Relaxed structures: P41212 TeO2(101) on R-3m RbSmSe2(10-14)

2 cells of TeO2(101) on 2 of RbSmSe2(10-14), with [10-1] along [1-210]; the film is strained by −2.3% and −4.4% in the plane and +2.7% along its normal. The learned potential PET-MAD placed the film on the substrate, for up to three pairs of terminations. DFT then relaxed up to 6 Å on each side of the interface, with the rest of the substrate held and the rest of the film rigid, and the same atoms of each slab alone.

The interface (80 O, 12 Rb, 24 Se, 12 Sm and 40 Te atoms), relaxed in r2SCAN+rVV10:
168
Lattice="8.578 0 0 0 9.3315 0 0 0 51.2" pbc="T T F"
Se 0.001 2.338 6.764
Se 4.29 2.338 6.764
Rb 2.149 8.867 6.789
Rb 6.438 8.867 6.789
Sm 2.143 4.131 7.232
Sm 6.432 4.131 7.232
Se 4.288 6.13 7.207
Se 8.577 6.13 7.207
Se 2.143 4.208 9.977
Se 6.433 4.208 9.977
Rb -0.001 1.467 10.051
Rb 4.288 1.467 10.051
Sm 4.287 6.205 10.076
Sm 8.576 6.205 10.076
Se 2.142 8.131 10.289
Se 6.431 8.131 10.289
Se 0 6.077 12.971
Se 4.289 6.077 12.971
Rb 2.144 3.417 13.176
Rb 6.434 3.417 13.176
Sm 2.144 8.083 13.176
Sm 6.434 8.083 13.176
Se 0 0.758 13.38
Se 4.289 0.758 13.38
Se 2.144 8.048 16.119
Se 6.434 8.048 16.119
Sm 0 0.723 16.324
Sm 4.289 0.723 16.324
Rb 0 5.389 16.324
Rb 4.289 5.389 16.324
Se 2.144 2.729 16.528
Se 6.434 2.729 16.528
Se 0.002 0.666 19.206
Se 4.306 0.653 19.283
Sm 6.414 2.663 19.445
Rb 6.396 7.303 19.367
Sm 2.178 2.655 19.498
Se 0.018 4.672 19.567
Rb 2.201 7.323 19.552
Se 4.296 4.627 19.784
Rb 8.464 9.243 22.347
Se 2.095 2.569 22.424
Se 6.526 2.619 22.415
Sm 8.47 4.704 22.406
Se 6.434 6.644 22.618
Rb 4.479 0.032 22.827
Sm 4.43 4.545 22.84
Se 2.192 6.421 23.012
O 8.441 5.036 24.899
O 8.455 0.421 25.101
O 4.061 3.869 25.113
Te 1.695 4.468 25.19
Te 1.754 9.159 25.208
O 3.785 8.486 25.399
O 5.815 0.903 25.541
O 5.875 5.6 25.531
Te 7.365 6.682 25.834
Te 7.362 1.944 25.883
O 2.36 1.335 26.149
O 2.389 5.851 26.29
Te 4.748 4.46 26.777
O 1.202 8.212 26.811
O 1.011 3.544 26.878
Te 4.727 9.143 26.885
O 6.2 7.958 27.022
O 6.192 3.284 27.065
O 7.965 6.039 27.535
O 7.911 1.377 27.622
O 3.677 2.893 27.804
O 3.749 7.512 27.936
Te 1.924 2.266 27.981
Te 1.983 6.891 28.022
Te 7.697 4.601 29.143
Te 7.7 9.257 29.163
O 5.899 0.452 29.332
O 5.904 5.147 29.298
O 1.625 3.817 29.397
O 1.625 8.489 29.394
O 3.391 1.093 29.878
O 3.392 5.754 29.881
Te 4.952 2.13 30.171
Te 4.958 6.804 30.168
O 8.532 1.235 30.275
O 8.532 5.9 30.275
O 7.249 3.535 30.966
O 7.249 8.201 30.966
Te 2.243 4.468 31.059
Te 2.243 9.133 31.059
O 3.787 3.414 31.333
O 3.787 8.08 31.333
O 5.501 1.505 31.877
O 5.501 6.171 31.877
O 1.282 2.841 31.983
O 1.282 7.507 31.983
Te 8.063 2.236 32.087
Te 8.063 6.901 32.087
Te 5.248 4.59 33.335
Te 5.248 9.256 33.335
O 3.43 0.421 33.496
O 3.43 5.087 33.496
O 7.781 3.774 33.559
O 7.781 8.44 33.559
O 0.963 1.069 34.041
O 0.963 5.735 34.041
Te 2.519 2.135 34.332
Te 2.519 6.801 34.332
O 6.103 1.235 34.426
O 6.103 5.9 34.426
O 4.821 3.535 35.117
O 4.821 8.201 35.117
Te 8.392 4.468 35.211
Te 8.392 9.133 35.211
O 1.358 3.414 35.484
O 1.358 8.08 35.484
O 3.072 1.505 36.029
O 3.072 6.171 36.029
O 7.431 2.841 36.135
O 7.431 7.507 36.135
Te 5.634 2.236 36.238
Te 5.634 6.901 36.238
Te 2.819 4.59 37.486
Te 2.819 9.256 37.486
O 1.002 0.421 37.647
O 1.002 5.087 37.647
O 5.353 3.774 37.71
O 5.353 8.44 37.71
O 7.113 1.069 38.193
O 7.113 5.735 38.193
Te 0.09 2.135 38.484
Te 0.09 6.801 38.484
O 3.675 1.235 38.578
O 3.675 5.9 38.578
O 2.392 3.535 39.269
O 2.392 8.201 39.269
Te 5.964 4.468 39.362
Te 5.964 9.133 39.362
O 7.537 3.416 39.649
O 7.537 8.082 39.649
O 0.7 1.462 40.158
O 5.035 2.79 40.247
O 0.7 6.128 40.158
O 5.035 7.456 40.247
Te 3.236 2.254 40.416
Te 3.236 6.92 40.416
O 7.151 0.529 41.628
Te 0.347 4.611 41.58
O 7.151 5.195 41.628
Te 0.347 9.277 41.58
O 2.98 3.797 41.913
O 2.98 8.462 41.913
O 4.727 1.03 42.474
O 4.727 5.696 42.474
O 1.143 1.352 42.683
Te 6.193 2.204 42.69
O 1.143 6.018 42.683
Te 6.193 6.87 42.69
O 8.563 3.744 43.518
O 8.563 8.41 43.518
Te 3.53 4.318 43.669
Te 3.53 8.983 43.669
O 5.082 3.307 44.007
O 5.082 7.973 44.007
O 7.145 1.542 44.182
O 7.145 6.207 44.182
Te 0.577 2.166 44.379
Te 0.577 6.832 44.379
O 2.431 2.855 44.504
O 2.431 7.521 44.504

The strained slab of P41212 TeO2(101) alone (80 O and 40 Te atoms), relaxed in r2SCAN+rVV10:
120
Lattice="8.578 0 0 0 9.3315 0 0 0 33.6" pbc="T T F"
O 8.502 0.498 7.098
O 8.501 5.163 7.098
Te 1.778 4.498 7.21
Te 1.778 9.164 7.21
O 3.781 3.879 7.399
O 3.781 8.545 7.399
O 5.846 0.973 7.585
O 5.846 5.639 7.585
Te 7.41 1.958 7.921
Te 7.41 6.623 7.921
O 2.351 1.41 8.053
O 2.35 6.075 8.053
O 1.225 3.666 8.885
Te 4.748 4.527 8.882
O 1.226 8.331 8.885
Te 4.749 9.193 8.882
O 6.212 3.372 9.09
O 6.213 8.038 9.091
O 7.949 1.453 9.672
O 7.949 6.119 9.672
O 3.778 2.866 9.945
O 3.778 7.532 9.945
Te 2.018 2.27 9.988
Te 2.019 6.935 9.989
Te 7.707 4.577 11.181
Te 7.706 9.242 11.181
O 5.911 0.436 11.36
O 1.636 3.755 11.428
O 5.912 5.102 11.361
O 1.636 8.421 11.428
O 3.399 1.066 11.907
O 3.4 5.732 11.908
Te 4.971 2.107 12.196
Te 4.971 6.773 12.196
O 8.552 1.204 12.3
O 8.552 5.87 12.3
O 7.269 3.505 12.991
O 7.269 8.171 12.991
Te 2.263 4.438 13.084
Te 2.263 9.103 13.084
O 3.807 3.384 13.358
O 3.807 8.05 13.358
O 5.521 1.475 13.903
O 5.521 6.14 13.903
O 1.302 2.811 14.008
O 1.302 7.477 14.008
Te 8.083 2.205 14.112
Te 8.083 6.871 14.112
Te 5.268 4.56 15.36
Te 5.268 9.226 15.36
O 3.45 0.391 15.521
O 3.45 5.056 15.521
O 7.801 3.744 15.584
O 7.801 8.41 15.584
O 0.983 1.039 16.066
O 0.983 5.705 16.066
Te 2.539 2.105 16.357
Te 2.539 6.771 16.357
O 6.123 1.204 16.452
O 6.123 5.87 16.452
O 4.84 3.505 17.143
O 4.84 8.171 17.143
Te 8.412 4.438 17.236
Te 8.412 9.103 17.236
O 1.378 3.384 17.509
O 1.378 8.05 17.509
O 3.092 1.475 18.054
O 3.092 6.14 18.054
O 7.451 2.811 18.16
O 7.451 7.477 18.16
Te 5.654 2.205 18.263
Te 5.654 6.871 18.263
Te 2.839 4.56 19.512
Te 2.839 9.226 19.512
O 1.022 0.391 19.672
O 5.373 3.744 19.735
O 1.022 5.056 19.672
O 5.373 8.41 19.735
O 7.133 1.039 20.218
O 7.133 5.705 20.218
Te 0.111 2.105 20.509
Te 0.111 6.771 20.509
O 3.695 1.204 20.603
O 3.695 5.87 20.603
O 2.412 3.505 21.294
O 2.412 8.171 21.294
Te 5.984 4.438 21.387
Te 5.984 9.103 21.387
O 7.557 3.386 21.674
O 7.557 8.052 21.674
O 0.72 1.432 22.183
O 0.72 6.097 22.183
O 5.056 2.76 22.272
O 5.056 7.426 22.272
Te 3.256 2.224 22.442
Te 3.256 6.89 22.442
Te 0.367 4.581 23.605
Te 0.367 9.246 23.605
O 7.17 0.499 23.653
O 7.17 5.164 23.653
O 3 3.767 23.938
O 3 8.432 23.938
O 4.747 1 24.499
O 4.747 5.666 24.499
O 1.163 1.321 24.709
Te 6.213 2.174 24.715
O 1.163 5.987 24.709
Te 6.213 6.84 24.715
O 0.005 3.714 25.543
O 0.005 8.38 25.543
Te 3.55 4.288 25.694
Te 3.55 8.953 25.694
O 5.102 3.277 26.032
O 5.102 7.943 26.032
O 7.165 1.512 26.207
O 7.165 6.177 26.207
Te 0.597 2.136 26.404
Te 0.597 6.801 26.404
O 2.451 2.825 26.529
O 2.451 7.491 26.529
